Relaxed point defects in CdAl4As4Se (R3m)

Each is one defect in a periodic cell, named by the atoms that it adds and removes. Nearby atoms may have rearranged, and its site needn't be the most stable one. Unless it was free, the lattice is the bulk crystal's, which may come from another functional.

One interstitial Se atom (Al28As28Cd7Se8, charge -2), relaxed in r2SCAN:
71
Lattice="-8.1004 -7.0151 0 2.0251 -10.5227 0 0 -2.3384 16.7838" pbc="T T T"
Cd -4.052 -6.959 0.005
Cd -0.024 -7.024 0.041
As -6.067 -10.523 2.52
As -2.023 -10.532 2.546
As -6.072 -17.532 2.555
As -4.053 -14.033 2.57
As -4.05 -7.003 2.58
As -0.017 -7.011 2.596
As -2.027 -3.505 2.567
Al -6.081 -15.194 3.339
Al -4.053 -11.689 3.329
Al 0.02 -11.687 3.334
Al -6.069 -8.199 3.322
Al -2.031 -8.207 3.345
Al 0.02 -4.662 3.331
Al -4.044 -4.672 3.383
As -6.096 -15.175 5.785
As -4.068 -11.674 5.777
As 0.029 -11.676 5.781
As -6.083 -8.202 5.772
As -2.038 -8.214 5.791
As -4.052 -4.669 5.839
As 0.025 -4.66 5.777
Al -4.093 -16.392 6.569
Al -6.064 -12.852 6.625
Al -2.016 -12.801 6.563
Al -4.06 -9.352 6.63
Al 0.005 -9.352 6.618
Al -1.971 -5.872 6.561
Al 0.009 -2.342 6.626
As -4.234 -16.45 8.963
As -2.005 -12.656 8.95
As -1.859 -5.946 8.956
As -6.004 -12.851 9.087
As -4.099 -9.283 9.088
As -0.002 -9.35 9.079
As -0.036 -2.398 9.086
Al -6.138 -17.611 9.839
Al -2.055 -10.432 9.835
Al 0.102 -7.031 9.847
Al -3.973 -14.052 9.903
Al -6.075 -10.521 9.867
Al -4.071 -6.927 9.896
Al -2.074 -3.564 9.899
Se -2.024 -15.182 10.681
As -6.055 -17.493 12.338
As -1.994 -10.584 12.335
As -6.072 -10.528 12.342
As -0.075 -7.029 12.342
As -4.208 -13.952 12.497
As -4.072 -7.189 12.474
As -1.868 -3.448 12.488
Al -2.024 -15.214 13.054
Al -6.158 -15.166 13.165
Al -4.061 -11.655 13.159
Al 0.082 -11.672 13.154
Al -2.046 -8.281 13.154
Al -6.11 -8.23 13.164
Al 0.057 -4.701 13.169
Se -2.031 -15.214 15.525
Se -6.106 -15.25 15.574
Se -0.017 -11.665 15.564
Se -4.026 -11.625 15.567
Se -6.125 -8.201 15.572
Se -2.003 -8.184 15.564
Se 0.036 -4.715 15.577
Cd -6.015 -12.895 16.731
Cd -2.033 -12.897 16.747
Cd -4.03 -16.373 16.772
Cd 1.983 -12.885 16.767
Cd -2.041 -5.833 16.769

One interstitial Se atom (Al28As28Cd7Se8, charge -1, atomic moments summing to 0.6 μB), relaxed in r2SCAN:
71
Lattice="-8.1004 -7.0151 0 2.0251 -10.5227 0 0 -2.3384 16.7838" pbc="T T T"
Cd 0.011 -6.992 0.027
Cd -2.04 -3.503 0
As -6.084 -10.527 2.536
As -6.08 -17.529 2.561
As -4.06 -14.027 2.566
As -2.034 -10.521 2.563
As -4.058 -7.008 2.573
As -0.019 -7.004 2.588
As -2.036 -3.501 2.578
Al -6.088 -15.191 3.33
Al -4.064 -11.687 3.329
Al 0.01 -11.681 3.333
Al -6.077 -8.197 3.315
Al -2.035 -8.19 3.35
Al -0.001 -4.667 3.345
Al -4.056 -4.673 3.362
As -6.114 -15.17 5.781
As -4.093 -11.67 5.781
As 0.01 -11.662 5.784
As -6.097 -8.2 5.767
As -2.055 -8.183 5.813
As -4.089 -4.653 5.827
As -0.019 -4.661 5.805
Al -4.114 -16.392 6.545
Al -2.034 -12.791 6.543
Al -6.093 -12.851 6.613
Al -4.076 -9.348 6.613
Al -0.012 -9.335 6.611
Al -2.043 -5.837 6.584
Al -0.009 -2.331 6.61
As -4.251 -16.447 8.948
As -2.024 -12.638 8.942
As -1.955 -5.889 9.036
As -6.067 -12.848 9.079
As -4.118 -9.308 9.076
As -0.03 -9.32 9.077
As -0.027 -2.368 9.072
Al -6.164 -17.585 9.844
Al -3.993 -14.047 9.795
Al -2.066 -10.417 9.843
Al -6.091 -10.524 9.876
Al -4.171 -6.998 9.93
Al 0.053 -7.015 9.9
Al -2.065 -3.443 9.931
Se -1.998 -15.194 10.661
As -6.02 -17.533 12.331
As -6.029 -10.563 12.345
As -1.951 -10.585 12.328
As -4.084 -14.012 12.408
As -0.017 -7.04 12.374
As -4.041 -7.215 12.48
As -1.826 -3.45 12.491
Al -1.91 -15.271 13.088
Al -6.079 -15.212 13.13
Al -3.992 -11.685 13.126
Al 0.107 -11.674 13.18
Al -6.078 -8.264 13.186
Al -1.998 -8.294 13.172
Al 0.099 -4.71 13.193
Se -6.061 -15.234 15.535
Se -2.013 -15.206 15.53
Se -4.027 -11.67 15.53
Se -0.007 -11.653 15.575
Se -6.112 -8.212 15.579
Se -2.005 -8.191 15.57
Se 0.034 -4.716 15.588
Cd -6.022 -12.897 16.749
Cd -4.02 -16.378 16.77
Cd -2.026 -12.881 16.765
Cd 1.986 -12.886 16.777
Cd -4.047 -9.343 16.778

One interstitial As atom (Al28As29Cd7Se7, charge +1), relaxed in r2SCAN:
71
Lattice="-8.1004 -7.0151 0 2.0251 -10.5227 0 0 -2.3384 16.7838" pbc="T T T"
Cd -4.07 -14.023 0.024
Cd -2.164 -10.54 0.025
Cd -0.104 -6.974 0.033
Cd -4.146 -7.048 0.08
As -6.787 -8.332 1.68
As 1.605 -10.332 2.447
As -2.003 -3.44 2.548
As -3.986 -13.996 2.609
As -6.145 -10.654 2.553
As -2.113 -10.458 2.604
As 0.134 -6.989 2.602
As -3.646 -6.858 2.625
Al -5.967 -15.139 3.44
Al -0.163 -11.699 3.392
Al -0.079 -4.69 3.426
Al -3.96 -4.57 3.431
Al -4.024 -11.659 3.459
Al -1.807 -8.172 3.458
Al -5.412 -8.151 3.571
As -0.013 -11.68 5.844
As -6.057 -15.196 5.885
As -4.063 -11.679 5.898
As -6.045 -8.169 5.891
As -1.993 -8.184 5.899
As -0.009 -4.681 5.867
As -4.028 -4.647 5.878
Al -0.013 -2.344 6.61
Al -4.014 -16.334 6.671
Al -6.078 -12.861 6.677
Al -2.022 -12.844 6.678
Al -4.014 -9.35 6.702
Al 0.025 -9.36 6.68
Al -2.02 -5.844 6.68
As -4.057 -16.353 9.125
As -6.1 -12.847 9.13
As -2.049 -12.838 9.124
As -0.009 -9.352 9.13
As -4.069 -9.329 9.14
As -2.042 -5.836 9.131
As -0.012 -2.32 9.074
Al -6.076 -17.537 9.902
Al -4.066 -14.015 9.915
Al -6.094 -10.506 9.904
Al -2.045 -10.504 9.908
Al -4.061 -6.998 9.935
Al -0.016 -7.016 9.913
Al -2.038 -3.489 9.883
As -0.05 -14.014 12.34
As -6.107 -17.546 12.365
As -4.09 -14.019 12.381
As -6.122 -10.507 12.366
As -2.09 -10.499 12.36
As -4.085 -7.003 12.399
As -0.038 -7.024 12.371
Al -6.108 -15.21 13.121
Al -2.059 -15.184 13.15
Al -0.061 -11.675 13.088
Al -0.055 -4.678 13.091
Al -4.099 -11.682 13.15
Al -6.104 -8.181 13.168
Al -2.057 -8.177 13.17
Se -6.137 -15.307 15.521
Se -0.27 -11.594 15.468
Se -0.079 -4.636 15.464
Se -2.078 -15.18 15.554
Se -4.159 -11.683 15.559
Se -6.135 -8.177 15.581
Se -2.128 -8.176 15.574
Cd 1.756 -12.703 16.547
Cd -6.176 -12.978 16.648
Cd -2.051 -5.819 16.739

One interstitial As atom (Al28As29Cd7Se7, charge +3), relaxed in r2SCAN:
71
Lattice="-8.1004 -7.0151 0 2.0251 -10.5227 0 0 -2.3384 16.7838" pbc="T T T"
As -6.046 -10.678 2.487
As -0.163 -6.973 2.518
As -1.893 -3.407 2.487
As -6.055 -17.506 2.563
As -4.042 -14.067 2.568
As -2.032 -10.54 2.563
As -4.062 -6.995 2.572
Al -6.277 -15.087 3.313
Al -6.071 -8.423 3.294
Al -3.825 -4.56 3.294
Al -4.006 -11.702 3.428
Al -0.015 -11.658 3.427
Al -2.047 -8.244 3.432
Al 0.007 -4.677 3.376
As -6.069 -5.845 4.131
As -6.085 -8.191 5.822
As -4.054 -4.67 5.824
As -0.004 -4.667 5.824
As -6.09 -15.192 5.851
As -4.071 -11.662 5.857
As -0.027 -11.711 5.857
As -2.005 -8.189 5.859
Al -6.075 -12.815 6.671
Al -2.066 -12.822 6.676
Al -0.019 -9.403 6.681
Al -4.006 -9.338 6.678
Al -1.987 -5.874 6.662
Al -0.047 -2.352 6.666
Al -4.059 -16.366 6.837
As -6.083 -12.868 9.112
As -2.032 -12.868 9.115
As -4.061 -9.347 9.115
As 0.001 -9.348 9.119
As -2.029 -5.839 9.105
As 0.001 -2.334 9.106
As -4.051 -16.367 9.226
Al -6.098 -17.555 9.935
Al -4.052 -14.002 9.943
Al -6.075 -10.527 9.901
Al -2.024 -10.525 9.902
Al -4.018 -7.027 9.935
Al 0 -7.015 9.918
Al -2.021 -3.508 9.909
As -6.088 -17.543 12.384
As -4.054 -14.019 12.397
As -6.071 -10.525 12.358
As -2.022 -10.521 12.367
As -4.042 -7.014 12.385
As -0.002 -7.015 12.382
As -2.03 -3.509 12.371
Al -6.071 -15.207 13.137
Al -2.024 -15.2 13.143
Al -4.04 -11.68 13.142
Al -0.001 -11.703 13.145
Al -6.07 -8.189 13.099
Al -2.02 -8.191 13.143
Al 0.008 -4.671 13.124
Se -6.077 -15.219 15.548
Se -6.075 -8.189 15.509
Se 0.019 -4.655 15.534
Se -2.041 -15.19 15.556
Se -4.03 -11.673 15.554
Se -0.009 -11.708 15.558
Se -2.036 -8.182 15.552
Cd -4.051 -16.406 16.707
Cd -6.061 -12.868 16.675
Cd -0.01 -9.362 16.708
Cd -8.079 -9.331 16.707
Cd -4.077 -9.335 16.715
Cd -2.013 -5.829 16.676
Cd -2.028 -12.865 16.759

One interstitial As atom (Al28As29Cd7Se7, charge -1), loosely relaxed in r2SCAN:
71
Lattice="-8.1004 -7.0151 0 2.0251 -10.5227 0 0 -2.3384 16.7838" pbc="T T T"
Cd -0.052 -0.06 0.025
Cd -4.289 -14.209 0.147
Cd -5.91 -10.528 0.089
Cd -0.02 -6.894 0.091
As -6.086 -17.558 2.615
As -2.036 -10.559 2.58
As -6.07 -10.54 2.646
As -4.038 -7.027 2.557
As -2.035 -3.522 2.595
As -4.095 -14.071 2.691
As -0.014 -7.023 2.655
Al -6.05 -8.184 3.345
Al -6.104 -15.239 3.433
Al -4.052 -11.714 3.39
Al -0.01 -11.713 3.377
Al -2.034 -8.229 3.361
Al -4.05 -4.706 3.368
Al -0.008 -4.69 3.389
As -4.076 -11.708 5.847
As -0.015 -11.709 5.839
As -6.031 -8.168 5.795
As -2.034 -8.234 5.828
As -4.063 -4.696 5.838
As -0.016 -4.688 5.845
As -6.102 -15.225 5.892
Al 0.052 -2.318 6.525
Al -2.051 -12.877 6.614
Al -2.037 -5.9 6.596
Al -4.055 -16.385 6.657
Al -6.093 -12.878 6.658
Al -4.052 -9.38 6.66
Al -0.011 -9.388 6.672
As 0.067 -2.312 8.936
As -2.063 -5.933 9.04
As -4.08 -16.397 9.123
As -6.111 -12.881 9.125
As -2.101 -12.875 9.06
As -4.067 -9.394 9.13
As -0.02 -9.383 9.136
Al -2.042 -3.548 9.54
Al -4.082 -14.068 9.92
Al -2.023 -10.56 9.936
Al -4.083 -7.052 9.907
Al -0.024 -7.034 9.929
Al -6.098 -17.587 9.956
Al -6.108 -10.549 9.952
As -1.134 -3.005 11.606
As -6.054 -17.472 12.442
As -4.095 -14.026 12.386
As -6.016 -10.591 12.439
As -1.949 -10.57 12.394
As -4.077 -7.096 12.373
As -0.05 -6.983 12.391
Al -6.108 -15.148 13.176
Al 0.062 -11.772 13.192
Al -3.958 -11.697 13.18
Al -6.095 -8.24 13.157
Al -2.016 -8.219 13.16
Al -0.053 -4.646 13.201
Al -2.289 -15.383 13.328
As -0.294 -14.206 13.65
Se -6.087 -15.163 15.577
Se -3.927 -11.712 15.573
Se -6.103 -8.263 15.562
Se -2.034 -8.135 15.552
Se 0.05 -11.527 15.676
Se 0.161 -4.76 15.675
Se -2.269 -15.369 15.782
Cd -1.903 -12.929 16.77
Cd -4.027 -9.358 16.759
Cd -2.013 -5.777 16.779

One interstitial As atom (Al28As29Cd7Se7, charge -3), loosely relaxed in r2SCAN:
71
Lattice="-8.1004 -7.0151 0 2.0251 -10.5227 0 0 -2.3384 16.7838" pbc="T T T"
Cd -1.426 -10.851 0.014
Cd 1.503 -10.924 0.05
Cd -5.605 -10.511 0.042
Cd -0.199 -6.635 0.046
Cd -2.057 -2.87 0.006
Cd -4.451 -14.492 0.107
As -4.043 -7.03 2.526
As -6.076 -17.558 2.623
As -4.097 -14.078 2.645
As -2.057 -10.55 2.585
As -6.075 -10.543 2.603
As -0.019 -7.033 2.616
As -2.037 -3.553 2.599
Al -6.052 -8.188 3.329
Al -2.044 -8.234 3.342
Al -6.096 -15.245 3.408
Al -4.06 -11.712 3.365
Al -0.016 -11.727 3.368
Al -4.051 -4.714 3.352
Al -0.018 -4.704 3.365
As -4.08 -11.731 5.835
As -0.013 -11.721 5.847
As -6.027 -8.184 5.794
As -2.03 -8.228 5.822
As -4.071 -4.705 5.833
As -0.003 -4.693 5.837
As -6.109 -15.226 5.88
Al 0.051 -2.328 6.544
Al -4.061 -16.393 6.648
Al -2.049 -12.885 6.618
Al -4.043 -9.395 6.645
Al -2.032 -5.895 6.599
Al -6.096 -12.887 6.666
Al -0.012 -9.398 6.666
As -2.066 -5.928 9.047
As 0.063 -2.322 8.961
As -4.082 -16.388 9.116
As -6.117 -12.881 9.127
As -2.099 -12.874 9.067
As -4.057 -9.396 9.111
As -0.014 -9.39 9.127
Al -2.044 -3.548 9.588
Al -4.088 -14.054 9.937
Al -4.09 -7.058 9.917
Al -0.029 -7.048 9.937
Al -6.087 -17.584 9.972
Al -2.021 -10.552 9.955
Al -6.086 -10.546 9.962
As -1.179 -3 11.676
As -6.029 -17.451 12.439
As -4.086 -13.996 12.384
As -5.985 -10.581 12.428
As -1.94 -10.534 12.404
As -4.085 -7.084 12.367
As -0.043 -6.983 12.383
Al -6.092 -15.131 13.223
Al -3.931 -11.68 13.238
Al 0.072 -11.725 13.249
Al -6.097 -8.242 13.204
Al -2.023 -8.176 13.211
Al -0.006 -4.645 13.216
Al -2.305 -15.374 13.358
As -0.278 -14.208 13.762
Se 0.421 -4.951 15.546
Se -6.094 -15.17 15.622
Se -3.592 -11.728 15.612
Se 0.113 -11.248 15.608
Se -6.302 -8.536 15.584
Se -2.179 -7.823 15.581
Se -2.58 -15.483 15.696
Cd -4.041 -9.342 16.682

One interstitial As atom (Al28As29Cd7Se7, charge +2, atomic moments summing to 0.5 μB), relaxed in r2SCAN:
71
Lattice="-8.1004 -7.0151 0 2.0251 -10.5227 0 0 -2.3384 16.7838" pbc="T T T"
Cd -2.017 -10.504 -0.001
As -4.05 -13.875 2.448
As -6.082 -10.61 2.507
As -0.126 -6.954 2.543
As -1.935 -3.398 2.519
As -6.047 -17.465 2.568
As -2.001 -10.474 2.581
As -4.064 -6.973 2.58
Al -6.157 -15.007 3.293
Al -3.961 -4.481 3.269
Al -4.011 -11.619 3.376
Al -0.001 -11.638 3.44
Al -6.091 -8.411 3.439
Al -0.012 -4.658 3.383
Al -2.029 -8.193 3.453
As -6.046 -5.916 4.046
As -6.081 -15.224 5.831
As -4.053 -11.722 5.827
As -4.057 -4.707 5.809
As -0.011 -4.726 5.832
As 0.001 -11.739 5.875
As -6.087 -8.342 5.945
As -2.033 -8.231 5.883
Al -2.011 -5.905 6.647
Al -4.059 -16.467 6.748
Al -6.063 -12.868 6.651
Al -2.048 -12.873 6.655
Al -4.011 -9.436 6.713
Al -0.006 -9.41 6.663
Al -0.039 -2.434 6.711
As -6.077 -12.875 9.103
As -2.03 -12.878 9.107
As -4.043 -9.376 9.148
As 0.009 -9.361 9.113
As -2.039 -5.85 9.098
As -0.004 -2.36 9.146
As -4.048 -16.382 9.168
Al -6.081 -17.561 9.921
Al -4.049 -14.027 9.92
Al -6.067 -10.545 9.92
Al -2.006 -10.543 9.918
Al -4.03 -7.038 9.921
Al -0.004 -7.021 9.894
Al -2.028 -3.523 9.914
As -6.082 -17.542 12.374
As -4.053 -14.025 12.38
As -6.069 -10.531 12.38
As -2.013 -10.527 12.383
As -4.044 -7.013 12.376
As -0.013 -7.011 12.359
As -2.026 -3.508 12.37
Al -6.082 -15.2 13.112
Al -2.018 -15.197 13.13
Al -4.036 -11.69 13.15
Al -6.068 -8.187 13.108
Al -2.023 -8.189 13.147
Al 0.005 -4.676 13.132
Al 0.01 -11.702 13.154
Se -6.139 -15.185 15.51
Se -1.999 -15.152 15.528
Se -6.077 -8.126 15.513
Se 0.014 -4.645 15.538
Se -4.033 -11.67 15.562
Se 0.009 -11.694 15.564
Se -2.06 -8.172 15.557
Cd -4.062 -16.28 16.644
Cd -6.066 -12.858 16.703
Cd -0.038 -9.354 16.737
Cd -8.053 -9.322 16.722
Cd -4.114 -9.324 16.733
Cd -2.01 -5.823 16.716

One interstitial Cd atom (Al28As28Cd8Se7, charge +2), relaxed in r2SCAN:
71
Lattice="-8.1004 -7.0151 0 2.0251 -10.5227 0 0 -2.3384 16.7838" pbc="T T T"
Cd -6.093 -10.513 0.004
Cd 0.015 -7.009 0.004
Cd -2.029 -3.524 0.002
Cd -6.071 -5.847 1.446
As -2.022 -10.519 2.543
As -6.114 -17.547 2.624
As -4.053 -13.992 2.628
As -6.101 -10.531 2.575
As -4.024 -7.047 2.633
As 0 -6.991 2.578
As -2.015 -3.525 2.575
Al -0.083 -11.757 3.398
Al -4.051 -11.584 3.395
Al -1.921 -8.236 3.401
Al 0.002 -4.679 3.411
Al -6.133 -15.159 3.466
Al -6.078 -8.259 3.464
Al -3.986 -4.655 3.465
As -4.053 -11.695 5.836
As 0.001 -11.681 5.838
As -2.038 -8.179 5.841
As -6.084 -15.192 5.891
As -6.083 -8.186 5.889
As -4.053 -4.672 5.89
As -0.007 -4.671 5.854
Al -4.05 -16.369 6.665
Al -2.019 -12.85 6.65
Al -6.079 -12.848 6.652
Al -4.045 -9.362 6.651
Al -0.01 -9.352 6.654
Al -2.014 -5.846 6.654
Al -0.008 -2.345 6.657
As -4.052 -16.367 9.114
As -6.075 -12.857 9.104
As -2.026 -12.854 9.103
As -4.05 -9.354 9.104
As -0.009 -9.353 9.106
As -2.023 -5.847 9.106
As -0.007 -2.335 9.108
Al -6.076 -17.536 9.884
Al -4.044 -14.028 9.884
Al -6.073 -10.523 9.882
Al -2.023 -10.524 9.892
Al -4.042 -7.018 9.882
Al 0.007 -7.017 9.885
Al -2.023 -3.509 9.884
As -6.079 -17.533 12.356
As -4.049 -14.03 12.353
As -6.078 -10.526 12.355
As -2.027 -10.522 12.359
As -4.046 -7.016 12.355
As 0 -7.015 12.352
As -2.025 -3.506 12.352
Al -6.068 -15.196 13.111
Al -2.019 -15.2 13.103
Al -4.043 -11.696 13.107
Al 0.003 -11.696 13.107
Al -6.07 -8.187 13.062
Al -2.014 -8.191 13.112
Al -0.001 -4.682 13.109
Se -6.115 -15.167 15.524
Se -1.971 -15.184 15.516
Se -4.069 -11.751 15.519
Se -0.043 -11.648 15.518
Se -6.072 -8.182 15.521
Se -1.982 -8.167 15.525
Se -0.012 -4.723 15.523
Cd -4.047 -16.192 16.683
Cd -2.025 -12.864 16.746
Cd 1.871 -12.943 16.68
Cd -3.894 -9.455 16.689

One interstitial Al atom (Al29As28Cd7Se7, charge +3), relaxed in r2SCAN:
71
Lattice="-8.1004 -7.0151 0 2.0251 -10.5227 0 0 -2.3384 16.7838" pbc="T T T"
As -2.033 -3.507 2.544
As -6.055 -17.522 2.575
As -4.085 -14.007 2.573
As -6.056 -10.505 2.577
As -2.062 -10.502 2.577
As -4.06 -7.043 2.579
As -0.011 -7.048 2.574
Al -6.075 -15.2 3.348
Al -0.005 -11.576 3.277
Al -4.152 -4.731 3.275
Al 0.101 -4.739 3.278
Al -4.051 -11.692 3.364
Al -6.08 -8.188 3.363
Al -2.029 -8.182 3.363
Al -2.032 -3.497 4.973
As -6.079 -15.194 5.822
As -4.089 -11.66 5.835
As -0.015 -11.713 5.845
As -6.048 -8.172 5.833
As -2.039 -8.216 5.833
As -4.036 -4.651 5.839
As -0.027 -4.664 5.841
Al -4.133 -16.416 6.715
Al -5.99 -12.912 6.717
Al -4.05 -9.351 6.704
Al 0.003 -9.25 6.714
Al -2.022 -5.95 6.749
Al -2.126 -12.803 6.757
Al 0.092 -2.29 6.752
As -4.037 -16.355 9.137
As -6.096 -12.854 9.139
As -0.003 -9.367 9.136
As -4.056 -9.349 9.14
As -2.033 -12.856 9.17
As -2.027 -5.847 9.164
As -0.002 -2.334 9.166
Al -6.061 -17.529 9.942
Al -4.06 -14.025 9.949
Al -6.063 -10.52 9.948
Al -2.033 -10.514 9.95
Al -4.046 -7.025 9.953
Al 0.001 -7.029 9.95
Al -2.023 -3.51 9.952
As -6.072 -17.536 12.391
As -4.057 -14.028 12.398
As -6.074 -10.523 12.397
As -2.024 -10.524 12.399
As -4.051 -7.014 12.405
As -0.004 -7.02 12.403
As -2.025 -3.51 12.403
Al -6.071 -15.205 13.162
Al -2.026 -15.199 13.161
Al -4.045 -11.693 13.164
Al 0.009 -11.694 13.158
Al -6.071 -8.188 13.163
Al -2.023 -8.193 13.166
Al 0.01 -4.681 13.16
Se -6.08 -15.205 15.558
Se -2.073 -15.162 15.573
Se -4.052 -11.692 15.559
Se 0.004 -11.696 15.556
Se -6.075 -8.182 15.56
Se -2.032 -8.243 15.579
Se 0.057 -4.653 15.572
Cd -2.022 -5.845 16.522
Cd -6.076 -19.851 16.77
Cd -4.072 -16.387 16.768
Cd -6.039 -12.893 16.773
Cd -2.021 -12.819 16.773
Cd -4.088 -9.373 16.776
Cd 0.027 -9.373 16.769

Se in place of one Al atom (Al27As28Cd7Se8, charge +3), relaxed in r2SCAN:
70
Lattice="-8.1004 -7.0151 0 2.0251 -10.5227 0 0 -2.3384 16.7838" pbc="T T T"
As -6.052 -17.608 2.544
As -4.001 -13.994 2.532
As -2.05 -10.585 2.543
As -6.119 -10.471 2.538
As -3.979 -7.008 2.538
As -0.101 -6.973 2.545
As -2.043 -3.5 2.526
Se -6.063 -15.199 3.398
Al -0.061 -11.725 3.429
Al -4.105 -11.614 3.427
Al -2.057 -8.292 3.434
Al -5.949 -8.18 3.436
Al -3.98 -4.736 3.433
Al 0.002 -4.603 3.427
As -4.047 -11.674 5.855
As -0.004 -11.702 5.854
As -6.071 -8.193 5.861
As -2.042 -8.178 5.862
As -4.035 -4.662 5.859
As -0.025 -4.653 5.854
As -6.077 -15.192 5.974
Al -3.96 -16.412 6.665
Al -2.026 -12.857 6.67
Al -6.081 -12.754 6.66
Al -4.045 -9.351 6.685
Al -0.079 -9.399 6.667
Al -2.019 -5.846 6.674
Al 0.002 -2.326 6.675
As -4.065 -16.357 9.11
As -6.079 -12.879 9.103
As -2.024 -12.855 9.111
As -4.052 -9.351 9.122
As 0.019 -9.337 9.113
As -2.03 -5.842 9.114
As -0.004 -2.34 9.116
Al -6.069 -17.547 9.91
Al -4.037 -14.025 9.905
Al -6.073 -10.524 9.897
Al -2.019 -10.521 9.896
Al -4.044 -7.016 9.904
Al -0.006 -7.004 9.913
Al -2.024 -3.51 9.913
As -6.075 -17.538 12.374
As -4.052 -14.028 12.364
As -6.077 -10.53 12.357
As -2.016 -10.515 12.359
As -4.051 -7.014 12.368
As -0.002 -7.006 12.376
As -2.033 -3.509 12.378
Al -6.071 -15.198 13.116
Al -2.03 -15.205 13.133
Al -4.039 -11.69 13.112
Al 0.004 -11.695 13.124
Al -6.067 -8.193 13.109
Al -2.016 -8.186 13.13
Al 0.003 -4.668 13.136
Se -6.083 -15.166 15.535
Se -4.041 -11.688 15.521
Se -0.022 -11.707 15.543
Se -6.045 -8.214 15.527
Se -2.009 -8.182 15.547
Se -2.047 -15.208 15.552
Se -0.002 -4.667 15.554
Cd -6.071 -19.845 16.681
Cd -4.092 -16.403 16.66
Cd -2.049 -12.871 16.734
Cd -6.056 -12.831 16.727
Cd -4.019 -9.372 16.73
Cd 0.027 -9.37 16.687
Cd -2.032 -5.844 16.713

Cd in place of one Se atom (Al28As28Cd8Se6, charge +2), relaxed in r2SCAN:
70
Lattice="-8.1004 -7.0151 0 2.0251 -10.5227 0 0 -2.3384 16.7838" pbc="T T T"
Cd -2.005 -10.307 0.028
Cd -4.215 -7.094 0.004
Cd -1.995 -3.467 0.004
Cd 0.026 -0.144 0.012
Cd -3.623 -13.964 0.209
Cd -0.414 -6.972 0.251
As -6.082 -10.606 2.506
As -6.084 -17.594 2.574
As -2.028 -10.542 2.591
As -4.07 -7.054 2.576
As -2.031 -3.545 2.58
As -4.05 -14.059 2.693
As -0.014 -7.048 2.727
Al -6.08 -8.252 3.327
Al -6.071 -15.282 3.38
Al -4.055 -11.695 3.389
Al -0.005 -11.733 3.366
Al -2.065 -8.233 3.418
Al -4.021 -4.732 3.391
Al 0.004 -4.679 3.403
As -6.078 -15.218 5.84
As -4.051 -11.697 5.847
As -0.004 -11.704 5.829
As -6.081 -8.219 5.805
As -4.049 -4.692 5.846
As -2.044 -8.195 5.869
As -0.005 -4.682 5.856
Al -4.045 -16.402 6.601
Al -6.071 -12.874 6.62
Al -2.016 -12.873 6.619
Al -4.061 -9.369 6.642
Al -0.003 -9.372 6.62
Al -2.022 -5.856 6.636
Al 0 -2.345 6.625
As -4.04 -16.368 9.076
As -6.074 -12.858 9.095
As -2.003 -12.852 9.087
As -0.01 -9.351 9.095
As -4.054 -9.349 9.11
As -2.034 -5.828 9.105
As 0.006 -2.337 9.1
Al -6.066 -17.527 9.82
Al -4.027 -14.024 9.829
Al -0.003 -7.011 9.846
Al -6.066 -10.521 9.886
Al -2.027 -10.526 9.88
Al -4.043 -7.015 9.879
Al -2.008 -3.498 9.896
As -6.071 -17.544 12.339
As -3.995 -13.993 12.321
As -0.047 -6.983 12.346
As -6.075 -10.507 12.368
As -2.037 -10.528 12.366
As -4.038 -7.001 12.362
As -2.004 -3.489 12.385
Al -6.061 -15.134 12.78
Al -1.992 -15.198 13.126
Al -0.014 -11.677 13.133
Al -6.043 -8.174 13.126
Al -2.032 -8.209 13.13
Al -4.059 -11.677 13.158
Al 0.022 -4.661 13.165
Cd -6.075 -16.164 15.37
Se -1.938 -15.007 15.532
Se -2.17 -8.174 15.539
Se -6.181 -8.021 15.545
Se -4.18 -11.793 15.562
Se 0.132 -11.527 15.556
Se 0.136 -4.822 15.56
Cd -6.053 -13.402 16.692

Cd in place of one Se atom (Al28As28Cd8Se6, charge -2), relaxed in r2SCAN:
70
Lattice="-8.1004 -7.0151 0 2.0251 -10.5227 0 0 -2.3384 16.7838" pbc="T T T"
Cd -3.993 -13.436 0.212
Cd -6.165 -11.307 0.176
Cd -0.146 -6.179 0.246
As -6.052 -17.577 2.514
As -2.016 -10.575 2.541
As -4.044 -7.078 2.533
As -1.978 -3.573 2.556
As -3.974 -14.099 2.737
As -6.04 -10.581 2.684
As -0.021 -7.105 2.697
Al 0.034 -11.74 3.296
Al -6.057 -8.231 3.342
Al -6.047 -15.255 3.355
Al -4.013 -11.75 3.425
Al -2.036 -8.264 3.38
Al -3.98 -4.752 3.367
Al 0.041 -4.756 3.41
As -6.068 -15.247 5.835
As 0.022 -11.723 5.782
As -6.073 -8.213 5.821
As -4.004 -4.732 5.838
As -4.017 -11.72 5.89
As -2.055 -8.233 5.855
As 0.004 -4.733 5.866
Al -4.022 -16.401 6.609
Al -6.052 -12.907 6.634
Al -1.975 -12.907 6.61
Al -0.004 -9.393 6.611
Al 0.013 -2.395 6.586
Al -4.059 -9.389 6.665
Al -2.008 -5.899 6.656
As 0.008 -2.415 9.03
As -4.051 -16.394 9.061
As -6.073 -12.896 9.104
As -1.992 -12.887 9.07
As -4.061 -9.379 9.128
As -0.018 -9.388 9.077
As -2.042 -5.869 9.105
Al -6.072 -17.624 9.775
Al -4.015 -14.055 9.864
Al -6.073 -10.559 9.92
Al -2.026 -10.565 9.915
Al -4.063 -7.031 9.906
Al -0.02 -7.041 9.889
Al -2.004 -3.529 9.915
As -6.079 -17.629 12.173
As -4.04 -14.055 12.299
As -0.056 -7.013 12.322
As -2.056 -10.556 12.383
As -6.082 -10.528 12.385
As -4.076 -6.999 12.355
As -2.013 -3.493 12.386
Al -6.101 -15.285 12.931
Al -2.065 -8.204 13.146
Al -2.012 -15.186 13.17
Al -4.082 -11.753 13.188
Al 0.026 -11.654 13.169
Al -6.095 -8.172 13.169
Al 0.004 -4.69 13.201
Cd -6.088 -15.842 15.338
Se -1.803 -15.029 15.547
Se -2.352 -8.275 15.502
Se -4.263 -11.95 15.583
Se 0.09 -11.262 15.561
Se -6.128 -7.9 15.555
Se 0.171 -4.674 15.574
Cd 1.988 -12.792 16.656
Cd -1.938 -12.608 16.706
Cd -4.37 -9.55 16.704
Cd -1.898 -5.908 16.708
